Relaxed crystal structures

TiGe2O6 (Pmn21), relaxed in r2SCAN:
{"group": "Pmn2_1", "cell": {"a": 2.895, "b": 13.461, "c": 4.469}, "sites": [["Ti", "2a", 0, 0.9113, 0], ["Ge", "2a", 0, 0.2572, 0.0027], ["Ge", "2a", 0, 0.581, 0.0021], ["O", "2a", 0, 0.0226, 0.3058], ["O", "2a", 0, 0.806, 0.6978], ["O", "2a", 0, 0.3549, 0.3122], ["O", "2a", 0, 0.1546, 0.7134], ["O", "2a", 0, 0.6789, 0.3107], ["O", "2a", 0, 0.4833, 0.6913]]}
